Relaxed structures from a DFT study of these cases:
- MoCl5 adsorbed on a full inhibitor layer of butanethiol (bound by BuSH → C4H9* + S* + ½ H2; 2.7 per nm²), less one molecule per cell, on bare W(110)
- the reaction MoCl5 → MoCl4* + Cl* at a full inhibitor layer of butanethiol (bound by BuSH → C4H9* + S* + ½ H2; 2.7 per nm²), less one molecule per cell, on bare W(110)
- the reaction MoCl5 → MoCl4* + Cl* at a full inhibitor layer of butanethiol (bound by BuSH → C4H9* + S* + ½ H2; 2.7 per nm²) on bare W(110)
- MoCl5 adsorbed on a full inhibitor layer of butanethiol (bound by BuSH → C4H9* + S* + ½ H2; 2.7 per nm²) on bare W(110)

They can include metastable forms and reference structures, such as a clean host or a free molecule. Learned potentials proposed many of the starting structures, and made any amorphous part.

A slab (C16Cl5H36MoS4W84, net moment 0.8 μB), relaxed in r2SCAN+rVV10 with the first 42 atoms held:
146
Lattice="12.9382 0 0 -5.9863 11.47 0 0 0 27.5" pbc="T T F"
W 3.862 0.273 6
W 11.586 0.819 6
W 6.373 1.365 6
W 1.159 1.912 6
W 8.883 2.458 6
W 3.669 3.004 6
W -1.545 3.55 6
W 6.179 4.096 6
W 0.965 4.643 6
W 8.69 5.189 6
W 3.476 5.735 6
W -1.738 6.281 6
W 5.986 6.827 6
W 0.772 7.374 6
W 8.497 7.92 6
W 3.283 8.466 6
W -1.931 9.012 6
W 5.793 9.558 6
W 0.579 10.104 6
W -4.635 10.651 6
W 3.09 11.197 6
W 0 0 8.235
W 7.724 0.546 8.235
W 2.51 1.092 8.235
W 10.235 1.639 8.235
W 5.021 2.185 8.235
W -0.193 2.731 8.235
W 7.531 3.277 8.235
W 2.317 3.823 8.235
W 10.042 4.37 8.235
W 4.828 4.916 8.235
W -0.386 5.462 8.235
W 7.338 6.008 8.235
W 2.124 6.554 8.235
W -3.09 7.101 8.235
W 4.635 7.647 8.235
W -0.579 8.193 8.235
W 7.145 8.739 8.235
W 1.931 9.285 8.235
W -3.283 9.832 8.235
W 4.441 10.378 8.235
W -0.772 10.924 8.235
W 3.879 0.271 10.45
W -1.569 3.568 10.417
W 5.961 6.829 10.448
W 0.605 10.113 10.445
W 11.616 0.805 10.472
W 6.374 1.352 10.467
W 1.161 1.917 10.469
W 8.894 2.441 10.454
W 3.652 2.988 10.489
W 6.17 4.091 10.474
W 0.965 4.65 10.479
W 8.67 5.198 10.518
W 3.447 5.75 10.472
W -1.758 6.275 10.494
W 0.771 7.375 10.477
W 8.483 7.905 10.486
W 3.289 8.468 10.497
W -1.93 9.011 10.459
W 5.81 9.546 10.473
W -4.615 10.662 10.503
W 3.096 11.184 10.466
W 10.194 1.66 12.585
W -0.274 2.808 12.576
W 7.513 3.124 12.603
W 4.761 4.91 12.572
W -0.451 5.451 12.629
W -0.572 8.287 12.613
W 7.195 8.689 12.613
W 1.977 9.255 12.635
W -0.811 10.93 12.584
W 0.007 0.081 12.713
W 2.625 1.069 12.688
W 5.018 2.169 12.721
W 2.258 3.831 12.727
W 7.287 5.941 12.718
W -3.084 7.075 12.726
W -3.337 9.788 12.691
W 4.521 10.389 12.672
W 7.752 0.486 12.756
W 10.017 4.25 12.813
W 2.118 6.461 12.784
W 4.701 7.654 12.759
S 1.045 1.874 14.331
S 6.119 4.048 14.333
C 4.378 0.822 14.431
S 8.866 5.751 14.449
S -1.276 6.901 14.371
H -1.145 11.227 14.523
H 3.281 0.528 14.573
H 10.041 1.765 14.604
C 9.901 2.895 14.648
C -4.558 9.492 14.605
H 2.938 4.142 14.695
C 2.408 5.143 14.693
H 7.44 8.871 14.712
Cl 1.518 8.206 14.878
Mo 3.441 9.643 14.907
H -4.898 10.485 14.915
H 3.265 5.758 14.995
Cl 5.522 11.005 14.974
H 8.882 2.937 15.056
Cl 7.885 0.156 15.175
Cl 4.825 7.671 15.21
H -1.039 3.113 15.436
H -3.442 7.94 15.649
H 0.59 5.831 15.67
C -3.641 9.008 15.741
H -2.66 9.499 15.669
C 4.748 1.419 15.803
H 5.798 1.716 15.792
C 10.875 3.325 15.753
C 1.389 5.112 15.842
H 4.161 2.33 15.95
H 0.902 4.133 15.87
H -2.111 4.41 15.898
H -0.953 10.982 16.746
H 10.577 1.542 16.934
H 3.447 0.221 17.033
C 4.516 0.455 16.962
H 3.934 4.385 16.957
C 10.602 2.626 17.084
C -4.253 9.293 17.111
C 2.026 5.406 17.2
H 2.478 6.405 17.181
H 7.707 8.802 17.169
H -4.45 10.366 17.212
Cl 3.458 9.808 17.329
H 9.606 2.909 17.442
H 2.639 3.367 17.605
C 3.065 4.376 17.621
H -0.288 2.674 17.788
H 1.227 5.445 17.948
C -1.282 2.983 18.123
H 6.102 1.192 18.234
H -3.181 7.736 18.171
C -3.354 8.813 18.242
H -2.38 9.306 18.207
C 5.025 1.02 18.281
H -1.251 4.062 18.298
H 4.542 1.971 18.516
H 3.429 4.569 18.631
H 4.834 0.332 19.106
H 11.459 2.493 19.078
H -3.799 9.016 19.217

A slab (C16Cl5H36MoS4W84, net moment 0.7 μB), relaxed in r2SCAN+rVV10 with the first 42 atoms held:
146
Lattice="12.9382 0 0 -5.9863 11.47 0 0 0 27.5" pbc="T T F"
W 3.862 0.273 6
W 11.586 0.819 6
W 6.373 1.365 6
W 1.159 1.912 6
W 8.883 2.458 6
W 3.669 3.004 6
W -1.545 3.55 6
W 6.179 4.096 6
W 0.965 4.643 6
W 8.69 5.189 6
W 3.476 5.735 6
W -1.738 6.281 6
W 5.986 6.827 6
W 0.772 7.374 6
W 8.497 7.92 6
W 3.283 8.466 6
W -1.931 9.012 6
W 5.793 9.558 6
W 0.579 10.104 6
W -4.635 10.651 6
W 3.09 11.197 6
W 0 0 8.235
W 7.724 0.546 8.235
W 2.51 1.092 8.235
W 10.235 1.639 8.235
W 5.021 2.185 8.235
W -0.193 2.731 8.235
W 7.531 3.277 8.235
W 2.317 3.823 8.235
W 10.042 4.37 8.235
W 4.828 4.916 8.235
W -0.386 5.462 8.235
W 7.338 6.008 8.235
W 2.124 6.554 8.235
W -3.09 7.101 8.235
W 4.635 7.647 8.235
W -0.579 8.193 8.235
W 7.145 8.739 8.235
W 1.931 9.285 8.235
W -3.283 9.832 8.235
W 4.441 10.378 8.235
W -0.772 10.924 8.235
W -1.565 3.566 10.419
W 5.953 6.823 10.436
W 0.599 10.114 10.446
W 3.878 0.272 10.461
W 11.614 0.806 10.465
W 6.379 1.357 10.467
W 1.16 1.913 10.476
W 8.897 2.442 10.457
W 3.657 2.991 10.486
W 6.173 4.093 10.473
W 0.964 4.649 10.483
W 8.672 5.195 10.518
W 3.441 5.751 10.467
W -1.758 6.274 10.496
W 0.767 7.376 10.485
W 8.485 7.907 10.475
W 3.287 8.468 10.497
W -1.935 9.011 10.463
W 5.809 9.555 10.481
W -4.618 10.669 10.508
W 3.101 11.184 10.467
W 10.21 1.653 12.582
W -0.262 2.792 12.578
W 7.533 3.127 12.611
W 4.75 4.921 12.566
W -0.462 5.45 12.636
W -0.573 8.282 12.63
W 7.155 8.667 12.575
W 1.974 9.271 12.616
W -0.796 10.951 12.59
W 7.751 0.488 12.747
W 2.659 1.108 12.695
W 5.042 2.193 12.72
W 2.261 3.836 12.73
W 7.274 5.956 12.707
W -3.099 7.083 12.725
W -3.301 9.775 12.711
W 4.525 10.408 12.698
W 0.081 0.045 12.755
W 10.028 4.253 12.811
W 2.109 6.457 12.795
W 4.685 7.665 12.764
S 6.118 4.074 14.322
C 4.432 0.904 14.448
S 1.029 1.854 14.351
S 8.851 5.752 14.436
S -1.326 6.901 14.378
C -4.91 9.82 14.368
H -1.117 11.303 14.542
H 3.332 0.655 14.589
H 9.948 1.765 14.586
C 9.82 2.895 14.623
H 2.944 4.131 14.697
C 2.398 5.123 14.702
H 7.363 8.958 14.668
H -2.68 9.605 14.682
H -5.485 10.693 14.731
Cl 1.419 8.12 14.793
Mo 3.333 9.564 14.906
H 8.776 2.936 14.966
H 3.246 5.748 15.005
Cl 5.212 11.067 15.085
Cl 7.824 0.11 15.169
Cl 4.781 7.644 15.22
C -3.656 9.805 15.243
H -1.194 2.967 15.586
H 0.538 5.734 15.659
H -3.524 10.803 15.662
C 4.823 1.507 15.814
H 5.88 1.779 15.789
C 10.725 3.298 15.801
H 0.956 4.067 15.921
H -2.167 4.388 15.892
C 1.382 5.073 15.854
H 4.264 2.437 15.953
H -3.86 7.793 15.989
C -3.697 8.795 16.39
H -0.988 11.056 16.773
H 8.1 3.032 16.946
H -2.715 8.785 16.874
C 4.59 0.578 17.004
H 10.174 1.614 17.04
H 3.976 4.547 16.959
H 7.161 9.136 16.957
C 10.252 2.703 17.131
H 2.396 6.48 17.139
H 3.514 0.45 17.17
C 2.01 5.455 17.196
Cl 3.181 9.611 17.336
C 8.159 9.151 17.402
C 8.926 3.275 17.621
C 3.121 4.513 17.64
H 2.763 3.478 17.68
H 8.974 4.364 17.702
H -4.617 10.147 17.821
H 11.025 2.896 17.883
H 1.219 5.469 17.952
H 6.334 1.171 18.134
H 8.157 8.438 18.228
C 5.251 1.117 18.265
H 4.889 2.12 18.501
H 8.667 2.873 18.601
H 3.49 4.778 18.632
H 5.052 0.475 19.124

A slab (C16H36S4W84), relaxed in r2SCAN+rVV10 with the first 42 atoms held:
140
Lattice="12.9382 0 0 -5.9863 11.47 0 0 0 25" pbc="T T F"
W 3.862 0.273 6
W 11.586 0.819 6
W 6.373 1.365 6
W 1.159 1.912 6
W 8.883 2.458 6
W 3.669 3.004 6
W -1.545 3.55 6
W 6.179 4.096 6
W 0.965 4.643 6
W 8.69 5.189 6
W 3.476 5.735 6
W -1.738 6.281 6
W 5.986 6.827 6
W 0.772 7.374 6
W 8.497 7.92 6
W 3.283 8.466 6
W -1.931 9.012 6
W 5.793 9.558 6
W 0.579 10.104 6
W -4.635 10.651 6
W 3.09 11.197 6
W 0 0 8.235
W 7.724 0.546 8.235
W 2.51 1.092 8.235
W 10.235 1.639 8.235
W 5.021 2.185 8.235
W -0.193 2.731 8.235
W 7.531 3.277 8.235
W 2.317 3.823 8.235
W 10.042 4.37 8.235
W 4.828 4.916 8.235
W -0.386 5.462 8.235
W 7.338 6.008 8.235
W 2.124 6.554 8.235
W -3.09 7.101 8.235
W 4.635 7.647 8.235
W -0.579 8.193 8.235
W 7.145 8.739 8.235
W 1.931 9.285 8.235
W -3.283 9.832 8.235
W 4.441 10.378 8.235
W -0.772 10.924 8.235
W -1.566 3.562 10.429
W 3.434 5.732 10.45
W 5.957 6.818 10.433
W 0.598 10.1 10.442
W 3.874 0.271 10.467
W 11.608 0.815 10.469
W 6.38 1.355 10.465
W 1.161 1.909 10.484
W 8.912 2.459 10.456
W 3.665 2.994 10.493
W 6.178 4.097 10.481
W 0.961 4.643 10.478
W 8.678 5.201 10.526
W -1.756 6.277 10.514
W 0.764 7.381 10.471
W 8.486 7.91 10.49
W 3.27 8.458 10.464
W -1.941 9.019 10.486
W 5.808 9.572 10.484
W -4.622 10.668 10.513
W 3.115 11.192 10.468
W 7.751 0.502 12.602
W -0.24 2.791 12.581
W 7.546 3.136 12.614
W 4.768 4.93 12.579
W -0.44 5.458 12.641
W 4.652 7.647 12.592
W -0.508 8.308 12.644
W 7.109 8.651 12.597
W 1.967 9.242 12.62
W 4.47 10.377 12.628
W -0.783 10.961 12.629
W 2.646 1.136 12.703
W 10.227 1.601 12.652
W 5.052 2.187 12.729
W 2.273 3.854 12.726
W 7.296 5.959 12.746
W 2.158 6.525 12.711
W -3.348 9.793 12.74
W 0.042 0.017 12.762
W 10.046 4.236 12.819
W -3.08 7.102 12.753
S 6.138 4.067 14.336
S 0.984 1.801 14.368
S -1.224 6.955 14.404
C -5.066 9.872 14.358
C 4.477 0.899 14.479
S 8.913 5.738 14.459
H -1.161 11.26 14.55
H 10.091 1.726 14.642
H 3.374 0.75 14.666
C 9.938 2.868 14.679
H 2.735 4.245 14.724
C 2.418 5.336 14.672
H 7.249 8.982 14.677
H -2.828 9.838 14.701
H 7.179 10.726 14.671
H 3.367 5.797 14.983
H 8.911 2.909 15.059
C -3.833 9.948 15.25
H -1.026 3.353 15.432
H 0.48 4.985 15.57
H -3.775 10.954 15.674
C 5.014 1.432 15.823
H 6.108 1.455 15.764
C 10.887 3.3 15.805
C 1.394 5.545 15.79
H 1.109 6.602 15.803
H 4.692 2.468 15.958
H -3.908 7.914 15.951
H 10.62 4.317 16.117
C -3.791 8.915 16.374
H 11.176 1.368 16.711
H 2.809 3.238 16.657
H -2.799 8.944 16.835
H -1.152 11.026 16.867
C 4.578 0.61 17.031
H 8.735 1.804 17.013
C 10.84 2.366 17.018
H 7.071 9.128 16.99
H 3.486 0.659 17.126
H 1.145 3.127 17.215
C 1.91 5.155 17.178
C 2.09 3.655 17.367
H 2.858 5.673 17.367
C 8.074 9.187 17.419
C 9.467 2.274 17.674
H -1.368 2.724 17.753
H 9.089 3.268 17.929
H 1.202 5.528 17.925
H -4.746 10.182 17.856
H 8.128 8.456 18.227
H 6.315 1.039 18.254
C 5.227 1.112 18.314
H 2.452 3.42 18.371
H 4.976 2.16 18.491
H 9.505 1.683 18.591
H 4.899 0.537 19.182

A slab (C16Cl5H36MoS4W84, net moment 0.6 μB), relaxed in r2SCAN+rVV10 with the first 42 atoms held:
146
Lattice="12.9382 0 0 -5.9863 11.47 0 0 0 27.5" pbc="T T F"
W 3.862 0.273 6
W 11.586 0.819 6
W 6.373 1.365 6
W 1.159 1.912 6
W 8.883 2.458 6
W 3.669 3.004 6
W -1.545 3.55 6
W 6.179 4.096 6
W 0.965 4.643 6
W 8.69 5.189 6
W 3.476 5.735 6
W -1.738 6.281 6
W 5.986 6.827 6
W 0.772 7.374 6
W 8.497 7.92 6
W 3.283 8.466 6
W -1.931 9.012 6
W 5.793 9.558 6
W 0.579 10.104 6
W -4.635 10.651 6
W 3.09 11.197 6
W 0 0 8.235
W 7.724 0.546 8.235
W 2.51 1.092 8.235
W 10.235 1.639 8.235
W 5.021 2.185 8.235
W -0.193 2.731 8.235
W 7.531 3.277 8.235
W 2.317 3.823 8.235
W 10.042 4.37 8.235
W 4.828 4.916 8.235
W -0.386 5.462 8.235
W 7.338 6.008 8.235
W 2.124 6.554 8.235
W -3.09 7.101 8.235
W 4.635 7.647 8.235
W -0.579 8.193 8.235
W 7.145 8.739 8.235
W 1.931 9.285 8.235
W -3.283 9.832 8.235
W 4.441 10.378 8.235
W -0.772 10.924 8.235
W 8.908 2.444 10.445
W -1.562 3.564 10.415
W 0.959 4.632 10.442
W 3.459 5.732 10.444
W 3.876 0.268 10.453
W 11.603 0.799 10.472
W 6.373 1.361 10.459
W 1.153 1.909 10.46
W 3.661 2.999 10.503
W 6.177 4.1 10.473
W 8.674 5.208 10.51
W -1.757 6.279 10.511
W 5.967 6.826 10.494
W 0.763 7.382 10.462
W 8.474 7.908 10.534
W 3.295 8.478 10.452
W -1.928 9.006 10.467
W 5.811 9.552 10.481
W 0.593 10.111 10.451
W -4.618 10.656 10.501
W 3.091 11.181 10.476
W 10.201 1.671 12.6
W -0.232 2.796 12.58
W 7.496 3.193 12.567
W -0.407 5.432 12.624
W 2.179 6.524 12.568
W 4.664 7.64 12.631
W -0.817 10.936 12.571
W 12.909 0.047 12.678
W 7.735 0.532 12.718
W 2.601 1.093 12.674
W 5.014 2.171 12.722
W 2.26 3.848 12.705
W 4.657 4.868 12.689
W -0.516 8.268 12.692
W 7.215 8.774 12.696
W 1.954 9.279 12.693
W -3.319 9.786 12.713
W 4.451 10.369 12.707
W 10.018 4.255 12.779
W 7.218 5.903 12.822
W -3.053 7.084 12.754
S 0.929 1.677 14.341
C 4.358 0.846 14.424
S 6.165 3.981 14.372
S 8.946 5.691 14.44
S -1.226 6.78 14.398
H 3.252 0.564 14.517
C 2.847 5.189 14.462
H -1.181 11.251 14.526
H 10.242 1.809 14.637
H 2.494 6.281 14.559
Cl 6.2 7.455 14.609
C 10.065 2.93 14.661
H 3.931 5.334 14.72
C -4.266 9.561 14.737
H 7.574 9.543 14.878
Mo 3.047 10.075 14.873
H -4.101 10.638 14.91
Cl 0.831 9.002 15.015
Cl 5.379 10.946 15.044
H 9.061 2.973 15.093
Cl 7.821 0.621 15.235
H -0.857 3.33 15.362
H 1.119 4.536 15.56
C 11.053 3.423 15.721
H 2.502 3.474 15.744
C 2.204 4.524 15.702
C 4.617 1.424 15.829
H -3.713 7.73 15.783
H 5.654 1.747 15.913
H 4.006 2.322 15.94
H -2.042 4.493 15.892
C -3.648 8.81 15.915
H -2.576 9.041 15.964
Cl 3.704 8.509 16.477
H 4.641 5.706 16.682
H 3.271 0.076 16.828
H -1.036 11.028 16.836
C 4.3 0.435 16.945
H 11 1.612 16.892
C 2.548 5.2 17.031
H 2.206 6.239 17.002
C 10.916 2.692 17.055
H 7.577 8.826 17.21
C -4.321 9.174 17.238
H -4.377 10.264 17.343
H 4.395 4.124 17.427
C 4.025 5.152 17.395
H 9.913 2.868 17.46
H 0.038 2.9 17.684
H 1.963 4.699 17.81
C -0.962 3.149 18.048
H -1.002 4.232 18.192
C 4.48 1.053 18.324
H -3.534 7.483 18.34
H 4.198 5.602 18.375
C -3.592 8.571 18.43
H 5.501 1.417 18.458
H 3.804 1.9 18.463
H -2.568 8.95 18.489
H -1.091 2.676 19.023
H 4.275 0.33 19.115
H -4.093 8.804 19.371

A slab (C12Cl5H27MoS3W84, net moment 0.9 μB), relaxed in r2SCAN+rVV10 with the first 42 atoms held:
132
Lattice="12.9382 0 0 -5.9863 11.47 0 0 0 25" pbc="T T F"
W 3.862 0.273 6
W 11.586 0.819 6
W 6.373 1.365 6
W 1.159 1.912 6
W 8.883 2.458 6
W 3.669 3.004 6
W -1.545 3.55 6
W 6.179 4.096 6
W 0.965 4.643 6
W 8.69 5.189 6
W 3.476 5.735 6
W -1.738 6.281 6
W 5.986 6.827 6
W 0.772 7.374 6
W 8.497 7.92 6
W 3.283 8.466 6
W -1.931 9.012 6
W 5.793 9.558 6
W 0.579 10.104 6
W -4.635 10.651 6
W 3.09 11.197 6
W 0 0 8.235
W 7.724 0.546 8.235
W 2.51 1.092 8.235
W 10.235 1.639 8.235
W 5.021 2.185 8.235
W -0.193 2.731 8.235
W 7.531 3.277 8.235
W 2.317 3.823 8.235
W 10.042 4.37 8.235
W 4.828 4.916 8.235
W -0.386 5.462 8.235
W 7.338 6.008 8.235
W 2.124 6.554 8.235
W -3.09 7.101 8.235
W 4.635 7.647 8.235
W -0.579 8.193 8.235
W 7.145 8.739 8.235
W 1.931 9.285 8.235
W -3.283 9.832 8.235
W 4.441 10.378 8.235
W -0.772 10.924 8.235
W -1.534 3.55 10.413
W 5.961 6.824 10.429
W 5.801 9.56 10.443
W 0.574 10.113 10.435
W 3.867 0.255 10.47
W 11.597 0.822 10.471
W 6.395 1.372 10.459
W 1.177 1.912 10.502
W 8.884 2.465 10.487
W 3.673 3.017 10.502
W 6.18 4.092 10.499
W 0.978 4.635 10.48
W 8.671 5.183 10.496
W 3.457 5.736 10.485
W -1.749 6.275 10.504
W 0.766 7.374 10.488
W 8.491 7.914 10.471
W 3.276 8.466 10.459
W -1.95 9.001 10.486
W -4.619 10.659 10.498
W 3.093 11.2 10.468
W 7.782 0.501 12.618
W 5.059 2.177 12.622
W -0.215 2.765 12.629
W 10.077 4.245 12.618
W 7.279 6.049 12.649
W 4.605 7.743 12.611
W -0.573 8.274 12.646
W 7.11 8.677 12.589
W 1.906 9.261 12.617
W 4.462 10.44 12.624
W -0.769 10.896 12.609
W 2.55 1.077 12.685
W 10.266 1.628 12.654
W 4.823 4.931 12.708
W -0.404 5.437 12.663
W 2.124 6.598 12.703
W -3.107 7.049 12.74
W -3.342 9.77 12.742
W 6.961 11.424 12.719
W 7.544 3.262 12.812
W 2.372 3.892 12.788
S 8.828 5.35 14.343
C 2.906 7.978 14.344
C 9.551 0.346 14.399
S 0.806 1.512 14.37
S -1.294 6.88 14.409
C -5.049 9.785 14.395
H 8.449 0.224 14.647
H 2.466 9.006 14.587
H 3.953 10.758 14.592
Cl 4.409 0.901 14.738
H 1.561 6.263 14.734
H 3.984 8.116 14.652
H 7.313 8.867 14.707
H -2.786 9.832 14.676
H 7.207 10.615 14.715
Mo 4.898 3.394 14.915
Cl 5.46 5.754 15.029
Cl 7.236 2.754 15.226
Cl 2.534 3.837 15.25
C -3.791 9.898 15.245
C 2.256 6.98 15.284
H 11.24 1.127 15.492
H 9.861 2.216 15.47
C 10.149 1.164 15.567
H 3.018 6.332 15.712
H -3.742 10.902 15.676
H -3.704 7.848 15.891
H 0.639 8.239 15.93
C -3.67 8.844 16.342
C 1.412 7.612 16.385
H -1.516 8.944 16.52
H 3.798 9.964 16.567
H 0.146 5.891 16.756
C 9.723 0.646 16.945
H 8.633 0.692 17.03
H 2.067 8.281 16.956
H -4.552 8.933 16.986
H 5.322 10.644 17.144
C -2.4 9.024 17.157
C 4.234 10.707 17.241
Cl 4.862 3.206 17.337
C 0.802 6.568 17.308
H -2.377 10.003 17.641
H 10.124 1.334 17.695
H 1.579 5.966 17.782
H -2.322 8.26 17.932
H 0.211 7.041 18.093
H 3.972 10.405 18.257

A slab (C12Cl5H27MoS3W84, net moment 1 μB), relaxed in r2SCAN+rVV10 with the first 42 atoms held:
132
Lattice="12.9382 0 0 -5.9863 11.47 0 0 0 25" pbc="T T F"
W 3.862 0.273 6
W 11.586 0.819 6
W 6.373 1.365 6
W 1.159 1.912 6
W 8.883 2.458 6
W 3.669 3.004 6
W -1.545 3.55 6
W 6.179 4.096 6
W 0.965 4.643 6
W 8.69 5.189 6
W 3.476 5.735 6
W -1.738 6.281 6
W 5.986 6.827 6
W 0.772 7.374 6
W 8.497 7.92 6
W 3.283 8.466 6
W -1.931 9.012 6
W 5.793 9.558 6
W 0.579 10.104 6
W -4.635 10.651 6
W 3.09 11.197 6
W 0 0 8.235
W 7.724 0.546 8.235
W 2.51 1.092 8.235
W 10.235 1.639 8.235
W 5.021 2.185 8.235
W -0.193 2.731 8.235
W 7.531 3.277 8.235
W 2.317 3.823 8.235
W 10.042 4.37 8.235
W 4.828 4.916 8.235
W -0.386 5.462 8.235
W 7.338 6.008 8.235
W 2.124 6.554 8.235
W -3.09 7.101 8.235
W 4.635 7.647 8.235
W -0.579 8.193 8.235
W 7.145 8.739 8.235
W 1.931 9.285 8.235
W -3.283 9.832 8.235
W 4.441 10.378 8.235
W -0.772 10.924 8.235
W 3.879 0.258 10.441
W -1.548 3.548 10.405
W 5.962 6.831 10.413
W 11.602 0.819 10.46
W 6.376 1.365 10.502
W 1.171 1.907 10.468
W 8.873 2.449 10.49
W 3.668 3.005 10.5
W 6.177 4.088 10.506
W 0.968 4.638 10.452
W 8.674 5.185 10.486
W 3.461 5.726 10.487
W -1.747 6.292 10.506
W 0.767 7.367 10.486
W 8.492 7.917 10.476
W 3.274 8.465 10.467
W -1.939 8.998 10.512
W 5.804 9.565 10.46
W 0.583 10.111 10.459
W -4.63 10.654 10.489
W 3.107 11.208 10.469
W 2.603 1.016 12.606
W -0.227 2.789 12.59
W 10.047 4.272 12.593
W 4.835 4.974 12.624
W -0.421 5.445 12.642
W 7.236 6.035 12.632
W 7.092 8.692 12.595
W 1.958 9.23 12.591
W 4.488 10.426 12.61
W 0.068 0.033 12.717
W 7.809 0.481 12.703
W 10.29 1.638 12.691
W 5.019 2.132 12.72
W 2.309 3.777 12.688
W 2.116 6.552 12.703
W 4.614 7.673 12.655
W -0.597 8.243 12.71
W -3.343 9.807 12.728
W -0.748 10.952 12.731
W 7.543 3.311 12.801
W -3.129 7.045 12.752
C 9.587 0.321 14.312
S 1.166 1.911 14.322
S 8.737 5.314 14.336
C -5.1 9.912 14.342
S -1.343 6.729 14.426
C 2.858 7.896 14.376
Cl 4.03 3.748 14.546
H 8.468 0.202 14.589
H 10.711 2.237 14.581
H 1.797 5.933 14.636
H 2.461 8.922 14.642
H 7.161 9.051 14.644
H 4.019 10.788 14.646
H 3.94 7.963 14.701
H -2.909 9.638 14.745
H 7.203 10.795 14.665
Mo 6.007 0.638 14.946
Cl -0.407 9.674 14.954
C 10.146 1.422 15.19
Cl 6.998 2.883 15.238
C 2.141 6.866 15.232
C -3.89 9.884 15.269
H 9.322 1.987 15.628
H 1.19 7.281 15.576
H -3.707 10.876 15.687
H 11.964 0.452 15.797
H 8.74 7.855 15.915
H 3.919 5.964 16.04
C 11.135 0.996 16.261
Cl 4.174 1.086 16.357
H -0.802 2.916 16.384
C 2.947 6.312 16.4
C -4.043 8.837 16.376
H 1.982 4.366 16.462
Cl 7.535 0.005 16.715
H 10.617 0.294 16.923
H -1.978 8.409 16.877
H 7.97 9.082 16.91
C 11.658 2.19 17.046
C 2.206 5.201 17.131
H 3.144 7.148 17.08
C -2.88 8.793 17.353
H 1.259 5.566 17.536
H 10.841 2.696 17.566
H -2.652 9.787 17.743
H -0.544 1.882 17.789
H 2.8 4.809 17.957
H -3.117 8.14 18.194

A slab (C12Cl5H27MoS3W84, net moment 0.9 μB), relaxed in r2SCAN+rVV10 with the first 42 atoms held:
132
Lattice="12.9382 0 0 -5.9863 11.47 0 0 0 25" pbc="T T F"
W 3.862 0.273 6
W 11.586 0.819 6
W 6.373 1.365 6
W 1.159 1.912 6
W 8.883 2.458 6
W 3.669 3.004 6
W -1.545 3.55 6
W 6.179 4.096 6
W 0.965 4.643 6
W 8.69 5.189 6
W 3.476 5.735 6
W -1.738 6.281 6
W 5.986 6.827 6
W 0.772 7.374 6
W 8.497 7.92 6
W 3.283 8.466 6
W -1.931 9.012 6
W 5.793 9.558 6
W 0.579 10.104 6
W -4.635 10.651 6
W 3.09 11.197 6
W 0 0 8.235
W 7.724 0.546 8.235
W 2.51 1.092 8.235
W 10.235 1.639 8.235
W 5.021 2.185 8.235
W -0.193 2.731 8.235
W 7.531 3.277 8.235
W 2.317 3.823 8.235
W 10.042 4.37 8.235
W 4.828 4.916 8.235
W -0.386 5.462 8.235
W 7.338 6.008 8.235
W 2.124 6.554 8.235
W -3.09 7.101 8.235
W 4.635 7.647 8.235
W -0.579 8.193 8.235
W 7.145 8.739 8.235
W 1.931 9.285 8.235
W -3.283 9.832 8.235
W 4.441 10.378 8.235
W -0.772 10.924 8.235
W -1.537 3.545 10.417
W 5.961 6.822 10.427
W 5.799 9.56 10.445
W 0.575 10.113 10.433
W 3.867 0.255 10.468
W 11.597 0.82 10.476
W 6.392 1.374 10.457
W 1.176 1.912 10.5
W 8.883 2.462 10.485
W 3.675 3.017 10.507
W 6.18 4.092 10.496
W 0.979 4.636 10.478
W 8.673 5.184 10.492
W 3.457 5.735 10.489
W -1.746 6.277 10.501
W 0.766 7.375 10.488
W 8.492 7.917 10.468
W 3.275 8.465 10.459
W -1.948 9 10.486
W -4.618 10.658 10.497
W 3.097 11.207 10.472
W 7.779 0.503 12.613
W 5.06 2.19 12.624
W -0.191 2.769 12.619
W 10.074 4.263 12.607
W 7.286 6.046 12.63
W 4.604 7.738 12.616
W -0.574 8.275 12.647
W 7.11 8.672 12.586
W 1.907 9.261 12.614
W 4.465 10.435 12.623
W -0.77 10.899 12.608
W 2.559 1.077 12.684
W 10.267 1.63 12.705
W 4.825 4.941 12.722
W -0.405 5.435 12.661
W 2.121 6.6 12.702
W -3.107 7.049 12.742
W -3.341 9.768 12.741
W 6.964 11.422 12.714
W 7.548 3.277 12.798
W 2.369 3.9 12.796
S 8.805 5.329 14.34
C 2.9 7.983 14.344
C 9.465 0.334 14.389
S 0.822 1.5 14.358
S -1.295 6.879 14.412
C -5.044 9.773 14.392
H 2.471 9.019 14.574
H 8.387 0.227 14.699
Cl 4.373 0.88 14.73
H 10.814 2.1 14.669
H 3.977 8.114 14.656
H 7.313 8.858 14.705
H -2.785 9.817 14.679
H 7.215 10.608 14.702
H 3.925 10.798 14.663
H 1.523 6.307 14.765
Mo 4.77 3.381 14.919
Cl 5.382 5.719 15.066
Cl 7.127 2.76 15.203
C -3.79 9.884 15.246
C 10.135 1.39 15.263
Cl 2.436 3.863 15.269
C 2.232 7.012 15.302
H 9.383 2.061 15.675
H 2.983 6.358 15.741
H -3.743 10.886 15.681
H -3.709 7.832 15.887
H 0.645 8.318 15.927
H 11.782 0.191 15.952
C -3.676 8.827 16.341
C 11.011 0.837 16.381
C 1.411 7.69 16.393
H -1.523 8.926 16.533
H -0.689 2.606 16.594
H 0.105 6.015 16.826
H 2.084 8.363 16.938
H 10.378 0.2 17.01
H -4.562 8.915 16.98
C 11.638 1.946 17.214
C -2.411 9.003 17.166
Cl 4.799 3.168 17.341
C 0.788 6.686 17.351
H 10.866 2.553 17.692
H -2.391 9.98 17.654
H 1.556 6.074 17.829
H -2.338 8.236 17.936
H -0.66 1.537 17.996
H 0.223 7.194 18.134
